Relaxed structures from a DFT study of these cases:
- a Si dangling bond (backed by three Si) with added F near the interface of HfO2 on Si(001)
- a Si dangling bond (backed by three Si) near the interface of HfO2 on Si(001)

They can include metastable forms and reference structures, such as a clean host or a free molecule. Learned potentials proposed many of the starting structures, and made any amorphous part.

A periodic cell (FH4Hf39O90Si104, charge -1), relaxed in HSE06:
238
Lattice="10.8885 0 0 0 10.8885 0 -0.3885 -0.5417 31.6355" pbc="T T T"
O 1.331 9.353 0.168
O 1.201 4.147 0.271
Si 7.64 8.381 0.381
Si 0.166 10.486 0.407
Si 5.36 10.7 0.432
Si 2.41 3.071 0.542
Si 5.839 4.967 0.736
Si 10.879 5.182 0.658
Si 2.385 8.22 0.702
Si 7.448 3.175 0.761
Si 1.238 1.322 1.68
Si 9.324 9.479 1.687
Si 6.536 1.326 1.85
Si 9.314 4.023 1.936
Si 3.979 4.098 1.925
Si 6.715 6.791 1.893
Si 3.928 9.496 1.881
Si 1.139 6.742 1.976
Si 8.02 -0.024 3.114
Si 2.555 0.025 3.164
Si 10.738 2.607 3.159
Si 5.297 8.119 3.215
Si 10.613 8.145 3.194
Si 5.219 2.655 3.284
Si 2.587 5.427 3.269
Si 8.067 5.474 3.304
Si 9.36 1.301 4.546
Si 1.149 9.529 4.481
Si 6.665 9.514 4.522
Si 3.879 1.309 4.625
Si 1.179 4.034 4.553
Si 6.633 4.062 4.573
Si 3.923 6.796 4.592
Si 9.407 6.788 4.676
Si 2.526 8.179 5.835
Si 10.699 -0.052 5.923
Si 5.301 -0.039 5.918
Si 2.519 2.683 5.938
Si 8.019 2.697 5.909
Si 7.981 8.156 5.928
Si 5.262 5.409 5.952
Si -0.058 5.462 5.994
Si 9.395 4.07 7.246
Si 3.91 9.494 7.243
Si 1.16 1.327 7.285
Si 6.651 1.333 7.279
Si 3.908 4.012 7.304
Si 6.638 6.785 7.285
Si 9.316 9.503 7.306
Si 1.317 6.88 7.419
F 2.415 7.99 8.527
Si 2.54 -0.028 8.61
Si 10.694 2.688 8.636
Si 8.008 5.404 8.601
Si 5.257 8.12 8.631
Si 7.976 -0.026 8.672
Si 5.282 2.666 8.654
Si 2.566 5.325 8.697
Si 10.628 8.133 8.671
Si 3.875 1.31 9.996
Si 9.355 1.341 10.011
Si 1.169 3.997 10.039
Si 6.653 4.07 9.971
Si 3.934 6.74 10.034
Si 9.316 6.739 10.025
Si 1.183 9.496 9.984
Si 6.595 9.474 10.008
Si -0.133 -0.003 11.341
Si 8.012 2.741 11.335
Si 5.213 -0.055 11.367
Si 2.537 2.651 11.4
Si 5.313 5.388 11.381
Si 10.718 5.401 11.389
Si 2.554 8.139 11.361
Si 7.928 8.078 11.365
Si 6.571 1.413 12.61
Si 9.347 9.488 12.574
Si 3.935 4.019 12.714
Si 1.237 6.76 12.718
Si 1.185 1.314 12.804
Si 9.363 4.052 12.783
Si 6.621 6.716 12.813
Si 3.869 9.468 12.787
Si 7.976 0.031 13.795
Si 10.68 8.138 13.943
Si 5.263 2.681 14.12
Si 2.64 5.398 14.082
Si 5.211 8.072 14.137
Si 2.536 -0.043 14.191
Si -0.129 2.724 14.166
Si 7.998 5.362 14.2
Si 6.673 9.584 15.145
Si 9.234 1.307 15.283
Si 9.468 6.761 15.404
Si 1.111 9.404 15.417
Si 1.309 4.087 15.513
Si 3.958 1.294 15.557
Si 6.588 4.013 15.589
Si 3.914 6.707 15.624
Si 8.113 8.341 16.42
Si 10.321 10.591 16.547
Si 1.978 7.605 16.642
Si 5.549 -0.02 16.74
Si 0.333 5.86 16.709
Si 7.675 2.281 16.758
Si 2.913 2.958 16.881
Si 5.14 5.194 17.092
O 9.173 9.484 17.198
O 6.633 1.101 17.311
O 6.986 7.658 17.331
O 4.032 4.009 17.568
O 10.587 0.415 18.013
H 8.374 2.822 17.95
H 2.172 8.036 18.045
O 5.005 9.898 17.969
O -0.03 5.417 18.221
O 2.35 2.321 18.28
O 5.731 5.753 18.519
Hf 5.975 8.001 19.022
Hf 9.222 10.23 19.299
Hf 0.991 1.397 19.446
O 7.715 8.979 19.414
O 1.677 10.303 19.541
O 3.91 7.901 19.578
Hf 3.683 10.007 19.707
O 10.571 2.838 19.784
O 8.081 0.892 19.893
O 4.325 1.071 19.948
O 8.58 6.147 19.863
Hf 10.115 4.857 19.962
O 5.964 3.014 20.056
Hf 3.932 3.178 20.202
O 10.105 8.755 20.31
Hf 6.827 4.959 20.448
O 2.482 4.574 20.489
O 8.502 3.775 20.647
O 5.488 9.742 20.629
O 6.516 7.123 20.732
O 10.487 0.382 20.77
Hf 6.242 0.909 20.783
O 2.083 1.985 21.056
O 4.813 5.068 21.053
Hf 3.34 6.629 21.137
Hf 8.375 7.851 21.169
Hf 9.212 2.012 21.374
O 0.343 5.283 21.544
Hf 0.855 9.589 21.473
O 1.518 7.655 21.576
O 2.944 10.08 21.631
O 7.621 9.895 21.895
O 7.32 1.937 22.197
O 4.025 2.903 22.238
Hf 1.665 3.821 22.283
O 4.424 7.68 22.328
O 9.142 6.366 22.427
O 6.899 4.949 22.498
O 5.239 0.488 22.648
O -0.222 2.83 22.554
Hf 3.191 0.879 22.736
Hf 5.701 9.125 22.758
O 3.037 5.455 22.933
O 10.194 8.75 22.857
Hf 0.163 6.778 23
Hf 5.011 4.547 23.221
O 7.416 7.968 23.243
O 1.084 -0.227 23.256
O 9.241 0.768 23.398
O 2.038 2.27 23.674
Hf 8.621 9.763 23.715
Hf 7.843 6.016 24.024
Hf 0.212 1.493 24.086
Hf 6.774 1.496 24.106
O 0.872 5.06 24.064
O 1.641 7.746 24.344
O 5.945 3.243 24.402
O 6.679 10.365 24.42
O 3.314 -0.24 24.49
O 5.746 5.998 24.52
O 9.943 6.661 24.844
O 4.981 8.598 24.761
Hf 2.619 6.014 24.954
O 3.671 4.27 25.089
O 8.557 4.427 25.228
Hf 1.666 9.596 25.263
O 0.257 2.873 25.541
O 5.143 1.335 25.619
O 8.858 9.621 25.706
O 0.74 0.42 25.787
O 7.99 1.524 25.768
Hf 10.529 4.819 25.777
O 7.667 7.056 25.841
Hf 4.785 10.276 25.904
Hf 5.694 7.263 26.106
Hf 4.405 3.016 26.392
O 3.675 6.846 26.489
O 1.427 5.685 26.555
Hf 9.428 7.784 26.571
O 0.352 8.737 26.716
O 3.057 9.51 26.784
Hf 7.828 3.289 26.873
O 5.968 4.179 26.905
O 6.23 9.192 27.056
Hf 8.031 -0.136 27.323
O 2.537 2.704 27.34
Hf 0.506 1.838 27.358
O 9.806 3.403 27.363
O 9.912 6.006 27.516
O 9.841 0.511 27.86
O 4.52 0.307 27.956
O 7.131 1.694 28.04
Hf 2.378 6.679 28.133
O 6.132 6.729 28.119
O 8.928 8.918 28.211
O 1.452 0.23 28.546
O 7.849 4.323 28.745
O 3.708 5.279 28.674
Hf -0.054 9.737 28.696
O 4.76 2.941 28.768
Hf 3.133 9.941 28.816
Hf 5.878 4.881 28.896
Hf 10.13 4.641 29.03
O 1.646 8.473 28.985
O 0.562 2.988 29.082
O 6.947 -0.457 29.187
Hf 2.534 3.62 29.161
O 1.238 5.374 29.183
O 4.353 8.411 29.215
Hf 6.341 8.476 29.191
Hf 5.662 1.159 29.288
O 7.484 7.366 30.485
O 10.236 10.253 30.52
O 4.438 -0.052 30.638
O 2.783 2.429 30.742
O 5.386 4.843 30.806
H 7.26 2.296 30.911
O 9.796 5.116 30.916
H 2.643 7.005 31.175
O 6.076 9.005 31.567

A periodic cell (FH4Hf39O90Si104, net moment 1 μB), relaxed in HSE06:
238
Lattice="10.8885 0 0 0 10.8885 0 -0.3885 -0.5417 31.6355" pbc="T T T"
O 1.32 9.372 0.176
O 1.192 4.185 0.284
Si 7.625 8.406 0.387
Si 0.149 10.501 0.39
Si 5.365 10.736 0.436
Si 2.395 3.102 0.539
Si 10.86 5.214 0.645
Si 5.819 4.976 0.723
Si 2.38 8.241 0.696
Si 7.437 3.191 0.761
Si 1.22 1.351 1.652
Si 9.312 9.502 1.686
Si 6.526 1.352 1.867
Si 3.968 4.112 1.936
Si 9.299 4.05 1.922
Si 6.665 6.813 1.879
Si 3.921 9.523 1.872
Si 1.124 6.768 1.97
Si 8.006 -0.006 3.119
Si 2.55 0.072 3.128
Si 10.719 2.623 3.138
Si 5.263 8.136 3.225
Si 10.608 8.179 3.187
Si 5.208 2.673 3.3
Si 2.575 5.459 3.264
Si 8.018 5.489 3.266
Si 1.127 9.615 4.442
Si 9.342 1.333 4.536
Si 1.189 4.029 4.521
Si 6.646 9.525 4.523
Si 3.86 1.323 4.63
Si 6.617 4.088 4.574
Si 3.885 6.822 4.62
Si 9.329 6.835 4.617
Si 2.497 8.292 5.807
Si 5.28 -0.043 5.92
Si 10.685 -0.005 5.913
Si 7.995 2.703 5.905
Si 10.684 5.394 5.86
Si 7.957 8.179 5.945
Si 2.512 2.698 5.951
Si 5.253 5.432 5.952
Si 0.957 7.036 7.037
Si 1.162 1.332 7.292
Si 6.664 1.305 7.284
Si 3.98 3.965 7.289
Si 9.361 4.055 7.276
Si 6.624 6.791 7.296
Si 3.895 9.5 7.277
Si 9.313 9.544 7.294
F 2.068 6.221 7.998
Si 2.552 -0.021 8.621
Si 8.003 5.419 8.617
Si 7.985 -0.028 8.691
Si 5.319 2.637 8.667
Si 10.711 2.696 8.65
Si 5.241 8.118 8.651
Si 10.637 8.194 8.662
Si 3.016 4.947 9.154
Si 3.893 1.31 10.015
Si 9.375 1.337 10.024
Si 6.667 4.064 9.987
Si 9.35 6.741 10.017
Si 1.225 9.492 9.98
Si 6.598 9.471 10.024
Si 1.156 3.957 10.124
Si 4.038 6.775 10.162
Si -0.114 -0.027 11.344
Si 5.225 -0.058 11.382
Si 2.554 2.619 11.441
Si 8.034 2.739 11.35
Si 10.72 5.403 11.411
Si 2.566 8.138 11.373
Si 7.951 8.069 11.364
Si 5.379 5.37 11.451
Si 6.586 1.412 12.62
Si 9.362 9.476 12.581
Si 3.949 4.01 12.733
Si 1.25 6.753 12.729
Si 1.211 1.269 12.835
Si 9.377 4.044 12.805
Si 3.888 9.465 12.8
Si 6.682 6.707 12.86
Si 7.993 0.027 13.798
Si 10.696 8.13 13.956
Si 5.28 2.675 14.135
Si 2.656 5.392 14.093
Si 5.233 8.062 14.143
Si 2.556 -0.072 14.225
Si -0.112 2.702 14.17
Si 8.035 5.346 14.242
Si 6.689 9.58 15.148
Si 9.246 1.299 15.29
Si 9.494 6.754 15.427
Si 1.126 9.383 15.439
Si 1.321 4.074 15.511
Si 3.974 1.287 15.567
Si 6.603 4.002 15.608
Si 3.933 6.699 15.628
Si 8.122 8.332 16.429
Si 10.331 10.581 16.553
Si 5.562 -0.028 16.747
Si 0.355 5.844 16.72
Si 1.999 7.585 16.657
Si 7.691 2.27 16.774
Si 2.921 2.949 16.884
Si 5.149 5.185 17.098
O 9.18 9.477 17.198
O 6.648 1.089 17.319
O 6.985 7.651 17.325
O 4.036 4.004 17.562
O 10.59 0.411 18.013
H 8.396 2.807 17.962
O 5.008 9.888 17.964
H 2.195 8.018 18.056
O -0.016 5.396 18.224
O 2.349 2.311 18.273
O 5.735 5.748 18.521
Hf 5.977 7.995 19.027
Hf 9.225 10.227 19.301
O 7.718 8.974 19.409
Hf 0.995 1.392 19.451
O 1.676 10.295 19.536
O 3.912 7.893 19.575
Hf 3.681 10 19.707
O 10.572 2.831 19.785
O 8.084 0.888 19.89
O 4.329 1.062 19.944
O 8.58 6.141 19.854
O 5.969 3.008 20.047
Hf 10.113 4.849 19.966
Hf 3.939 3.169 20.211
O 10.109 8.747 20.303
Hf 6.829 4.951 20.449
O 2.484 4.562 20.488
O 8.504 3.769 20.65
O 5.489 9.729 20.622
O 6.519 7.118 20.733
O 10.489 0.375 20.77
Hf 6.246 0.896 20.779
O 2.088 1.977 21.058
O 4.815 5.059 21.053
Hf 3.338 6.619 21.134
Hf 8.38 7.844 21.165
Hf 9.211 2.004 21.376
O 0.345 5.277 21.541
Hf 0.854 9.579 21.47
O 1.518 7.647 21.573
O 2.943 10.074 21.629
O 7.618 9.894 21.889
O 7.315 1.932 22.191
O 4.036 2.889 22.242
Hf 1.662 3.813 22.281
O 4.421 7.671 22.322
O 9.139 6.356 22.418
O 6.899 4.942 22.497
O 5.24 0.475 22.645
O -0.221 2.823 22.553
Hf 3.193 0.872 22.734
O 10.186 8.741 22.846
Hf 5.699 9.114 22.751
O 3.036 5.445 22.929
Hf 0.159 6.771 22.994
Hf 5.013 4.538 23.22
O 7.417 7.965 23.238
O 1.078 -0.243 23.259
O 9.238 0.765 23.391
O 2.037 2.26 23.672
Hf 8.619 9.76 23.708
Hf 7.838 6.013 24.016
Hf 0.211 1.484 24.082
Hf 6.769 1.492 24.096
O 0.868 5.052 24.057
O 1.633 7.737 24.341
O 5.961 3.246 24.408
O 6.676 10.36 24.424
O 3.308 -0.251 24.486
O 5.738 5.996 24.513
O 9.935 6.656 24.836
O 4.977 8.591 24.753
Hf 2.615 6.004 24.942
O 3.667 4.259 25.083
O 8.551 4.424 25.217
Hf 1.661 9.59 25.253
O 0.248 2.864 25.537
O 5.129 1.334 25.598
O 8.863 9.617 25.699
O 0.737 0.412 25.788
O 7.986 1.519 25.761
Hf 10.52 4.809 25.764
O 7.657 7.048 25.839
Hf 4.788 10.273 25.888
Hf 5.682 7.257 26.096
Hf 4.391 3.007 26.388
O 1.416 5.67 26.541
O 3.662 6.839 26.483
Hf 9.418 7.778 26.562
O 0.349 8.725 26.723
O 3.058 9.497 26.776
Hf 7.811 3.292 26.854
O 5.949 4.183 26.9
O 6.229 9.193 27.047
Hf 8.025 -0.13 27.306
O 2.522 2.702 27.335
Hf 0.494 1.834 27.353
O 9.789 3.395 27.356
O 9.904 5.998 27.506
O 4.51 0.315 27.939
O 9.835 0.501 27.854
O 7.121 1.702 28.025
Hf 2.34 6.668 28.109
O 6.116 6.733 28.115
O 8.913 8.909 28.205
O 1.443 0.225 28.547
O 7.833 4.329 28.737
O 3.684 5.289 28.671
Hf -0.061 9.729 28.68
O 4.742 2.947 28.76
Hf 3.127 9.935 28.787
Hf 5.86 4.884 28.881
Hf 10.104 4.635 29.016
O 1.65 8.465 28.983
O 0.545 2.985 29.08
Hf 2.518 3.626 29.149
O 6.946 -0.444 29.176
O 1.215 5.37 29.176
Hf 6.362 8.486 29.168
Hf 5.65 1.164 29.268
O 4.388 8.464 29.256
O 7.473 7.38 30.501
O 10.215 10.25 30.508
O 4.455 0.003 30.661
O 2.773 2.46 30.751
O 5.36 4.837 30.797
H 7.258 2.3 30.921
O 9.777 5.136 30.907
H 2.635 7.016 31.178
O 6.092 9.05 31.601

A periodic cell (FH4Hf39O90Si104, net moment 1 μB), relaxed in HSE06:
238
Lattice="10.8885 0 0 0 10.8885 0 -0.3885 -0.5417 31.6355" pbc="T T T"
O 1.337 9.358 0.174
O 1.201 4.149 0.282
Si 7.646 8.388 0.38
Si 0.168 10.487 0.402
Si 5.371 10.711 0.432
Si 2.412 3.074 0.538
Si 5.845 4.969 0.732
Si 10.878 5.186 0.654
Si 2.393 8.223 0.695
Si 7.456 3.179 0.76
Si 1.239 1.326 1.674
Si 9.33 9.482 1.686
Si 6.543 1.333 1.853
Si 9.316 4.028 1.937
Si 3.984 4.099 1.921
Si 6.719 6.795 1.89
Si 3.934 9.502 1.875
Si 1.143 6.746 1.97
Si 8.025 -0.021 3.112
Si 2.558 0.028 3.157
Si 10.741 2.609 3.155
Si 5.3 8.123 3.21
Si 10.617 8.148 3.19
Si 5.224 2.66 3.283
Si 2.589 5.429 3.262
Si 8.068 5.478 3.304
Si 9.364 1.305 4.539
Si 1.181 4.037 4.543
Si 1.152 9.534 4.47
Si 6.669 9.518 4.515
Si 3.881 1.313 4.615
Si 6.635 4.067 4.569
Si 3.925 6.799 4.582
Si 9.411 6.793 4.671
Si 2.526 8.183 5.828
Si 5.303 -0.036 5.915
Si 10.702 -0.049 5.921
Si 2.52 2.685 5.936
Si 8.022 2.7 5.909
Si 5.263 5.414 5.949
Si 7.983 8.16 5.929
Si -0.054 5.462 5.993
Si 9.397 4.073 7.239
Si 3.911 9.497 7.231
Si 1.161 1.33 7.277
Si 6.652 1.337 7.27
Si 3.908 4.017 7.293
Si 6.637 6.788 7.278
Si 9.318 9.509 7.298
Si 1.317 6.885 7.406
F 2.414 7.984 8.51
Si 2.54 -0.029 8.613
Si 10.694 2.689 8.64
Si 8.007 5.406 8.604
Si 5.255 8.123 8.634
Si 7.974 -0.022 8.677
Si 5.281 2.67 8.657
Si 2.566 5.325 8.702
Si 10.628 8.137 8.676
Si 3.873 1.315 9.989
Si 9.354 1.344 10.008
Si 1.168 3.999 10.035
Si 6.65 4.073 9.966
Si 3.933 6.741 10.029
Si 9.315 6.742 10.02
Si 1.179 9.5 9.982
Si 6.593 9.476 10.003
Si -0.136 0 11.348
Si 8.009 2.745 11.341
Si 5.211 -0.051 11.373
Si 2.537 2.652 11.409
Si 5.311 5.391 11.386
Si 10.716 5.402 11.395
Si 2.552 8.141 11.365
Si 7.926 8.081 11.372
Si 6.567 1.417 12.607
Si 9.346 9.489 12.574
Si 3.936 4.021 12.712
Si 1.237 6.76 12.715
Si 1.182 1.316 12.804
Si 9.36 4.055 12.783
Si 6.62 6.718 12.813
Si 3.865 9.472 12.783
Si 7.974 0.033 13.805
Si 10.679 8.139 13.951
Si 5.264 2.683 14.128
Si 2.638 5.399 14.089
Si 5.207 8.074 14.14
Si 2.533 -0.043 14.195
Si -0.135 2.725 14.17
Si 7.995 5.365 14.207
Si 6.663 9.588 15.142
Si 9.23 1.313 15.289
Si 9.462 6.763 15.405
Si 1.108 9.406 15.42
Si 3.954 1.297 15.548
Si 1.3 4.089 15.507
Si 6.585 4.018 15.591
Si 3.911 6.711 15.623
Si 8.102 8.345 16.431
Si 1.977 7.608 16.646
Si 10.315 10.593 16.554
Si 5.541 -0.018 16.746
Si 0.329 5.863 16.715
Si 7.672 2.286 16.768
Si 2.903 2.958 16.879
Si 5.133 5.197 17.097
O 9.165 9.485 17.191
O 6.627 1.105 17.302
O 6.97 7.659 17.325
O 4.021 4.012 17.542
O 10.583 0.412 18.015
H 8.368 2.825 17.96
H 2.179 8.039 18.046
O 4.993 9.9 17.96
O -0.031 5.411 18.219
O 2.334 2.307 18.259
O 5.721 5.752 18.518
Hf 5.971 7.997 19.038
Hf 9.223 10.228 19.308
O 7.718 8.971 19.408
Hf 0.993 1.396 19.456
O 1.673 10.299 19.539
O 3.907 7.897 19.577
Hf 3.678 10.005 19.713
O 10.57 2.835 19.782
O 8.081 0.891 19.89
O 4.331 1.066 19.946
O 8.577 6.14 19.858
Hf 10.113 4.852 19.97
O 5.972 3.011 20.053
Hf 3.944 3.172 20.233
O 10.107 8.749 20.31
O 2.487 4.567 20.493
Hf 6.831 4.95 20.461
O 5.492 9.729 20.619
O 8.507 3.771 20.66
O 6.518 7.116 20.736
O 10.486 0.378 20.771
Hf 6.245 0.893 20.787
O 2.09 1.983 21.058
O 4.817 5.06 21.063
Hf 3.339 6.622 21.143
Hf 8.378 7.846 21.172
Hf 9.211 2.005 21.383
O 0.345 5.281 21.544
Hf 0.854 9.583 21.476
O 1.52 7.65 21.578
O 2.944 10.075 21.631
O 7.622 9.894 21.888
O 7.315 1.929 22.198
O 4.04 2.889 22.253
Hf 1.661 3.819 22.29
O 4.424 7.676 22.327
O 9.143 6.362 22.423
O 6.903 4.942 22.505
O 5.238 0.47 22.647
O -0.221 2.827 22.555
Hf 3.189 0.868 22.747
Hf 5.702 9.118 22.762
O 3.038 5.449 22.936
O 10.195 8.746 22.855
Hf 0.163 6.775 23.002
Hf 5.015 4.543 23.233
O 7.421 7.967 23.241
O 1.087 -0.23 23.256
O 9.244 0.765 23.392
O 2.038 2.266 23.675
Hf 8.623 9.762 23.715
Hf 7.846 6.015 24.026
Hf 0.213 1.489 24.089
Hf 6.772 1.494 24.108
O 0.872 5.055 24.063
O 1.639 7.741 24.346
O 5.958 3.246 24.416
O 6.684 10.361 24.422
O 3.311 -0.248 24.494
O 5.747 6 24.52
O 9.941 6.659 24.842
O 4.983 8.596 24.76
Hf 2.619 6.009 24.954
O 3.674 4.266 25.089
O 8.558 4.426 25.225
Hf 1.665 9.589 25.268
O 0.257 2.868 25.542
O 5.136 1.332 25.608
O 8.867 9.619 25.704
O 0.739 0.413 25.789
O 7.993 1.521 25.764
Hf 10.527 4.813 25.775
O 7.665 7.055 25.842
Hf 4.787 10.274 25.904
Hf 5.692 7.261 26.107
Hf 4.404 3.012 26.394
O 3.671 6.843 26.489
O 1.424 5.677 26.552
Hf 9.426 7.78 26.572
O 0.354 8.728 26.726
O 3.06 9.503 26.786
Hf 7.822 3.291 26.866
O 5.962 4.183 26.906
O 6.234 9.193 27.053
Hf 8.033 -0.133 27.317
O 2.534 2.703 27.34
Hf 0.504 1.835 27.36
O 9.801 3.398 27.362
O 9.911 6.001 27.514
O 9.841 0.506 27.861
O 4.517 0.311 27.951
O 7.126 1.697 28.03
Hf 2.362 6.673 28.127
O 6.13 6.731 28.119
O 8.923 8.914 28.21
O 1.451 0.227 28.547
O 7.845 4.324 28.743
O 3.7 5.285 28.679
Hf -0.053 9.733 28.692
O 4.756 2.945 28.767
Hf 3.135 9.937 28.81
Hf 5.873 4.883 28.892
Hf 10.12 4.636 29.026
O 1.653 8.469 28.99
O 0.557 2.986 29.083
O 6.951 -0.45 29.184
Hf 2.53 3.622 29.157
O 1.229 5.371 29.183
O 4.376 8.436 29.236
Hf 6.359 8.481 29.182
Hf 5.66 1.161 29.28
O 7.492 7.371 30.489
O 10.233 10.249 30.519
O 4.451 -0.031 30.649
O 2.782 2.433 30.742
O 5.386 4.845 30.807
H 7.28 2.297 30.916
O 9.79 5.114 30.917
H 2.651 7.006 31.173
O 6.091 9.018 31.583
